Relaxed structures: C2/c LaNbO4(110) on P63mc CdS(11-20)

3 cells of LaNbO4(110) on 2 of CdS(11-20), with [1-12] along [0001]; the film is strained by +2.0% and −3.9% in the plane and +0.9% along its normal. The learned potential PET-MAD placed the film on the substrate, for up to three pairs of terminations. DFT then relaxed up to 6 Å on each side of the interface, with the rest of the substrate held and the rest of the film rigid, and the same atoms of each slab alone.

The interface (36 Cd, 24 La, 24 Nb, 96 O and 36 S atoms), relaxed in r2SCAN+rVV10:
216
Lattice="6.7608 0 0 0 14.3734 0 0 0 51.2" pbc="T T F"
S 0.743 2.268 6.611
S 4.123 4.918 6.615
S 0.743 9.455 6.611
S 4.123 12.104 6.615
Cd 3.047 2.802 7.23
Cd 6.428 4.382 7.23
Cd 3.047 9.989 7.23
Cd 6.428 11.569 7.23
Cd 6.753 1.165 8.733
Cd 3.371 6.02 8.736
Cd 6.753 8.352 8.733
Cd 3.371 13.207 8.736
S 4.187 1.238 8.833
S 0.806 5.948 8.833
S 4.187 8.425 8.833
S 0.806 13.135 8.833
S 0.809 2.373 10.854
Cd 3.357 2.417 10.926
S 4.19 4.813 10.856
Cd 6.738 4.767 10.926
S 0.809 9.56 10.854
Cd 3.357 9.604 10.926
S 4.19 11.999 10.856
Cd 6.738 11.954 10.926
Cd 0.003 1.198 12.952
S 4.223 1.198 12.952
S 0.842 5.989 12.952
Cd 3.383 5.989 12.952
Cd 0.003 8.384 12.952
S 4.223 8.384 12.952
S 0.842 13.176 12.952
Cd 3.383 13.176 12.952
S 0.842 2.396 15.026
Cd 3.383 2.396 15.026
Cd 0.003 4.791 15.026
S 4.223 4.791 15.026
S 0.842 9.582 15.026
Cd 3.383 9.582 15.026
Cd 0.003 11.978 15.026
S 4.223 11.978 15.026
Cd 0.003 1.198 17.101
S 4.223 1.198 17.101
S 0.842 5.989 17.101
Cd 3.383 5.989 17.101
Cd 0.003 8.384 17.101
S 4.223 8.384 17.101
S 0.842 13.176 17.101
Cd 3.383 13.176 17.101
Cd 3.416 2.434 19.147
S 0.877 2.463 19.115
Cd 6.742 11.886 19.064
S 4.236 4.836 19.181
Cd 0.024 4.853 19.233
S 0.798 9.502 19.218
Cd 3.353 9.536 19.201
S 4.207 11.936 19.164
S 0.886 13.222 21.05
S 4.294 1.132 21.154
Cd 0.062 1.25 21.169
Cd 3.358 6.091 21.211
Cd 6.624 8.289 21.282
Cd 3.413 13.106 21.29
S 0.826 5.944 21.39
S 4.077 8.496 21.4
Cd 6.378 11.774 22.552
Cd 3.374 2.621 22.914
S 4.357 4.845 23.178
S 0.972 2.22 23.282
S 0.522 9.617 23.301
Cd 2.989 9.884 23.346
Cd 0.104 4.62 23.492
S 4.138 12.12 23.471
O 0.965 4.815 25.499
O 3.336 9.382 25.479
O 5.555 14.356 25.593
La 1.113 0.641 25.871
La 3.403 5.483 25.926
La 5.7 10.232 25.886
O 4.95 3.738 26.314
O 2.663 13.323 26.335
O 0.452 8.492 26.418
O 3.284 1.53 26.527
O 1.103 11.055 26.542
O 5.541 6.297 26.592
Nb 6.628 4.252 26.946
Nb 2.16 9.039 26.925
Nb 4.399 13.832 26.901
O 0.526 2.501 27.198
O 5.019 12.051 27.199
O 2.759 7.28 27.271
O 2.762 4.293 27.809
O 5.028 9.097 27.824
O 0.521 13.871 27.855
Nb 3.579 2.604 28.055
Nb 5.842 7.423 28.1
Nb 1.36 12.207 28.054
O 4.678 0.478 28.517
O 0.184 5.244 28.546
O 2.464 10.017 28.533
O 5.169 3.125 28.976
O 2.909 12.677 29.03
O 0.632 7.878 29.083
O 2.443 1.849 29.317
O 4.698 6.641 29.34
O 0.215 11.412 29.293
La 0.036 1.387 29.435
La 4.571 10.975 29.438
La 2.297 6.176 29.463
La 3.358 0.056 30.727
La 5.614 4.846 30.733
La 1.114 9.643 30.734
O 3.203 4.366 30.81
O 5.457 9.157 30.81
O 0.95 13.948 30.81
O 0.462 3.05 31.26
O 2.716 7.841 31.26
O 4.969 12.632 31.26
O 5.512 0.927 31.584
O 1.005 5.718 31.584
O 3.259 10.51 31.584
Nb 2.104 3.592 32.086
Nb 4.357 8.383 32.086
Nb 6.611 13.174 32.086
O 2.841 1.917 32.329
O 5.094 6.708 32.329
O 0.587 11.499 32.329
O 5.099 3.702 32.885
O 0.592 8.494 32.885
O 2.846 13.285 32.885
Nb 5.841 2.029 33.129
Nb 1.334 6.82 33.129
Nb 3.588 11.611 33.129
O 2.429 4.699 33.629
O 4.683 9.49 33.629
O 0.175 14.281 33.629
O 0.724 2.574 33.952
O 2.977 7.365 33.952
O 5.231 12.156 33.952
O 4.74 1.259 34.406
O 0.233 6.05 34.406
O 2.487 10.841 34.406
La 2.329 0.77 34.468
La 4.583 5.562 34.468
La 0.076 10.353 34.468
O 5.481 3.764 35.847
La 1.129 4.251 35.783
O 0.973 8.556 35.847
La 3.383 9.042 35.783
O 3.227 13.347 35.847
La 5.636 13.833 35.783
O 2.739 2.448 36.297
O 4.993 7.239 36.297
O 0.486 12.03 36.297
O 1.028 0.326 36.621
O 3.282 5.117 36.621
O 5.536 9.908 36.621
Nb 4.381 2.99 37.123
Nb 6.634 7.781 37.123
Nb 2.127 12.572 37.123
O 5.118 1.315 37.366
O 0.61 6.107 37.366
O 2.864 10.898 37.366
O 0.616 3.101 37.922
O 2.869 7.892 37.922
O 5.123 12.683 37.922
Nb 1.358 1.427 38.166
Nb 3.611 6.218 38.166
Nb 5.865 11.009 38.166
O 4.706 4.097 38.666
O 0.199 8.888 38.666
O 2.453 13.679 38.666
O 3.001 1.973 38.989
O 5.254 6.764 38.989
O 0.747 11.555 38.989
O 0.257 0.657 39.443
O 2.51 5.449 39.443
O 4.764 10.24 39.443
La 4.606 0.169 39.505
La 0.099 4.96 39.505
La 2.353 9.751 39.505
La 3.421 3.628 40.798
La 5.675 8.419 40.798
La 1.168 13.21 40.798
O 0.998 3.148 40.885
O 3.251 7.939 40.885
O 5.505 12.73 40.885
O 5.043 1.897 41.248
O 0.536 6.688 41.248
O 2.79 11.479 41.248
O 5.536 4.538 41.712
O 1.029 9.33 41.712
O 3.282 14.121 41.712
Nb 6.631 2.417 42.155
Nb 2.123 7.208 42.155
Nb 4.377 11.999 42.155
O 0.605 0.688 42.397
O 2.858 5.479 42.397
O 5.112 10.27 42.397
O 2.969 2.564 43.01
O 5.222 7.355 43.01
O 0.715 12.146 43.01
Nb 3.592 0.781 43.328
Nb 5.846 5.572 43.328
Nb 1.339 10.363 43.328
O 0.214 3.526 43.653
O 2.467 8.317 43.653
O 4.721 13.109 43.653
O 5.276 1.284 44.021
O 0.769 6.075 44.021
O 3.022 10.866 44.021
La 2.342 4.383 44.315
La 4.596 9.174 44.315
La 0.089 13.965 44.315
O 2.397 0.308 44.623
O 4.651 5.099 44.623
O 0.144 9.89 44.623

The strained slab of C2/c LaNbO4(110) alone (24 La, 24 Nb and 96 O atoms), relaxed in r2SCAN+rVV10:
144
Lattice="6.7608 0 0 0 14.3734 0 0 0 33.6" pbc="T T F"
O 1.055 4.722 7.275
O 3.309 9.513 7.275
O 5.562 14.304 7.275
La 1.117 0.639 7.609
La 3.371 5.43 7.61
La 5.624 10.221 7.609
O 4.945 3.742 7.919
O 0.438 8.533 7.919
O 2.691 13.325 7.919
O 3.28 1.501 8.255
O 5.534 6.292 8.255
O 1.027 11.083 8.255
Nb 6.638 4.258 8.592
Nb 2.131 9.049 8.592
Nb 4.384 13.84 8.592
O 0.509 2.474 8.898
O 2.762 7.265 8.899
O 5.016 12.056 8.898
O 2.831 4.312 9.529
O 5.084 9.103 9.529
O 0.577 13.895 9.529
Nb 3.607 2.6 9.765
Nb 5.86 7.391 9.765
Nb 1.353 12.182 9.765
O 4.698 0.498 10.207
O 0.191 5.29 10.207
O 2.445 10.081 10.207
O 5.192 3.138 10.665
O 0.685 7.929 10.665
O 2.938 12.72 10.665
O 2.463 1.872 11.027
O 4.717 6.664 11.027
O 0.209 11.455 11.027
La 0.051 1.399 11.126
La 2.304 6.19 11.127
La 4.558 10.981 11.126
La 3.37 0.061 12.411
La 5.624 4.852 12.411
La 1.116 9.643 12.411
O 3.211 4.373 12.49
O 5.465 9.164 12.49
O 0.958 13.955 12.49
O 0.47 3.057 12.939
O 2.724 7.848 12.939
O 4.977 12.639 12.939
O 5.52 0.934 13.264
O 1.013 5.726 13.264
O 3.266 10.517 13.264
Nb 2.112 3.599 13.766
Nb 4.365 8.39 13.766
Nb 6.619 13.181 13.766
O 2.848 1.924 14.008
O 5.102 6.715 14.008
O 0.595 11.507 14.008
O 5.107 3.709 14.565
O 0.6 8.501 14.565
O 2.854 13.292 14.565
Nb 5.849 2.035 14.808
Nb 1.342 6.827 14.808
Nb 3.596 11.618 14.808
O 2.437 4.706 15.309
O 4.691 9.497 15.309
O 0.183 14.288 15.309
O 0.732 2.581 15.632
O 2.985 7.372 15.632
O 5.239 12.164 15.632
La 2.337 0.777 16.148
O 4.748 1.266 16.085
La 4.591 5.569 16.148
O 0.241 6.057 16.085
La 0.083 10.36 16.148
O 2.495 10.848 16.085
O 5.488 3.771 17.527
La 1.137 4.258 17.463
O 0.981 8.562 17.527
La 3.391 9.049 17.463
O 3.235 13.354 17.527
La 5.644 13.84 17.463
O 2.747 2.455 17.976
O 5.001 7.246 17.976
O 0.493 12.037 17.976
O 1.036 0.333 18.301
O 3.29 5.124 18.301
O 5.544 9.915 18.301
Nb 4.389 2.997 18.803
Nb 6.642 7.788 18.803
Nb 2.135 12.579 18.803
O 5.125 1.323 19.045
O 0.618 6.114 19.045
O 2.872 10.905 19.045
O 0.624 3.108 19.602
O 2.877 7.899 19.602
O 5.131 12.69 19.602
Nb 1.366 1.434 19.846
Nb 3.619 6.225 19.846
Nb 5.873 11.016 19.846
O 4.714 4.104 20.346
O 0.207 8.895 20.346
O 2.46 13.686 20.346
O 3.009 1.98 20.669
O 5.262 6.771 20.669
O 0.755 11.562 20.669
O 0.265 0.665 21.122
O 2.518 5.456 21.122
O 4.772 10.247 21.122
La 4.614 0.176 21.185
La 0.107 4.967 21.185
La 2.361 9.758 21.185
La 3.429 3.635 22.477
La 5.683 8.426 22.477
La 1.175 13.217 22.477
O 1.005 3.155 22.565
O 3.259 7.946 22.565
O 5.513 12.737 22.565
O 5.051 1.904 22.928
O 0.544 6.695 22.928
O 2.798 11.486 22.928
O 5.544 4.545 23.391
O 1.036 9.337 23.391
O 3.29 14.128 23.391
Nb 6.638 2.424 23.835
Nb 2.131 7.215 23.835
Nb 4.385 12.006 23.835
O 0.613 0.695 24.077
O 2.866 5.486 24.077
O 5.12 10.277 24.077
O 2.977 2.571 24.689
O 5.23 7.362 24.689
O 0.723 12.153 24.689
Nb 3.6 0.788 25.008
Nb 5.854 5.579 25.008
Nb 1.347 10.37 25.008
O 0.222 3.533 25.332
O 2.475 8.324 25.332
O 4.729 13.116 25.332
O 5.284 1.291 25.701
O 0.776 6.082 25.701
O 3.03 10.873 25.701
La 2.35 4.39 25.995
La 4.604 9.181 25.995
La 0.097 13.972 25.995
O 2.405 0.315 26.303
O 4.659 5.106 26.303
O 0.152 9.897 26.303
